Relaxed structures from a DFT study of a neutral Zn atom on Ga's site in clean GaAs(001)-c(4×4)α

They can include metastable forms and reference structures, such as a clean host or a free molecule. Learned potentials proposed many of the starting structures, and made any amorphous part.

A slab (As59Ga50H12Zn), relaxed in r2SCAN+rVV10 with the first 28 atoms held:
122
Lattice="11.2954 0 0 0 11.2954 0 0 0 32.5" pbc="T T F"
H 3.413 0.589 6
H 9.061 0.589 6
H 5.058 2.235 6
H 10.706 2.235 6
H 0.589 3.413 6
H 6.237 3.413 6
H 3.413 6.237 6
H 9.061 6.237 6
H 5.058 7.882 6
H 10.706 7.882 6
H 0.589 9.061 6
H 6.237 9.061 6
As 4.236 1.412 6.994
As 9.883 1.412 6.994
As 1.412 4.236 6.994
As 7.06 4.236 6.994
As 4.236 7.06 6.994
As 9.883 7.06 6.994
As 1.412 9.883 6.994
As 7.06 9.883 6.994
Ga 0 0 8.406
Ga 5.648 0 8.406
Ga 2.824 2.824 8.406
Ga 8.472 2.824 8.406
Ga 0 5.648 8.406
Ga 5.648 5.648 8.406
Ga 2.824 8.472 8.406
Ga 8.472 8.472 8.406
As 1.419 1.378 9.817
As 7.069 1.372 9.815
As 4.201 4.242 9.824
As 9.852 4.243 9.812
As 1.414 7.025 9.816
As 7.065 7.025 9.82
As 4.201 9.895 9.811
As 9.849 9.889 9.822
Ga 5.645 2.805 11.214
Ga 11.27 2.8 11.205
Ga 5.594 8.432 11.207
Ga 11.265 8.439 11.213
Ga 2.775 5.611 11.27
Ga 8.398 5.565 11.262
Ga 2.766 11.238 11.259
Ga 8.409 11.232 11.267
As 4.202 1.38 12.624
As 9.854 1.377 12.627
As 4.216 7.015 12.633
As 9.834 7.017 12.624
As 1.363 4.183 12.662
As 6.992 4.196 12.674
As 1.359 9.835 12.665
As 7 9.815 12.661
Ga 8.434 2.798 14.03
Ga 2.813 8.419 14.031
Ga 2.803 2.787 14.07
Zn 5.606 5.626 14.053
Ga 11.241 5.611 14.053
Ga 8.424 8.409 14.074
Ga 5.598 11.254 14.053
Ga 11.255 11.27 14.056
As 7.024 1.373 15.445
As 4.207 4.209 15.445
As 1.381 7.017 15.445
As 1.378 1.373 15.478
As 9.831 4.204 15.484
As 7.013 7.006 15.473
As 4.201 9.835 15.484
As 9.843 9.846 15.454
Ga 5.59 2.786 16.838
Ga 2.783 5.582 16.844
Ga 11.262 2.797 16.889
Ga 8.419 5.64 16.898
Ga 5.647 8.423 16.891
Ga 11.268 8.434 16.851
Ga 2.792 11.257 16.895
Ga 8.43 11.262 16.858
As 4.217 1.384 18.299
As 9.846 1.356 18.282
As 1.384 4.213 18.305
As 7.006 4.169 18.277
As 4.173 7.006 18.271
As 9.875 7.04 18.301
As 1.356 9.842 18.288
As 7.04 9.871 18.307
Ga 2.798 2.795 19.712
Ga 8.433 2.77 19.685
Ga 5.535 5.536 19.668
Ga 11.276 5.631 19.72
Ga 2.774 8.428 19.685
Ga 8.498 8.494 19.705
Ga 11.243 11.243 19.723
Ga 5.63 11.276 19.721
As 7.004 7.001 20.943
As 1.38 1.378 21.086
As 9.911 4.129 21.073
As 4.129 9.909 21.073
As 7.05 1.382 21.16
As 4.171 4.17 21.217
As 1.385 7.047 21.161
As 9.874 9.872 21.23
Ga 8.393 5.556 22.293
Ga 5.559 8.392 22.292
Ga 2.758 0.051 22.59
Ga 8.583 0.164 22.646
Ga 5.544 2.65 22.61
Ga 0.054 2.758 22.588
Ga 2.649 5.538 22.611
Ga 0.167 8.581 22.646
As 9.778 7.003 23.728
As 7.004 9.777 23.729
As 7.046 4.215 23.94
As 4.216 7.045 23.936
As 4.143 1.364 24.145
As 1.365 4.139 24.148
As 10.097 1.308 24.188
As 1.309 10.095 24.19
Ga 9.255 3.494 24.62
Ga 6.419 6.42 24.635
Ga 3.497 9.254 24.62
As 8.113 8.112 25.238
As 10.801 5.333 25.275
As 5.337 10.801 25.276
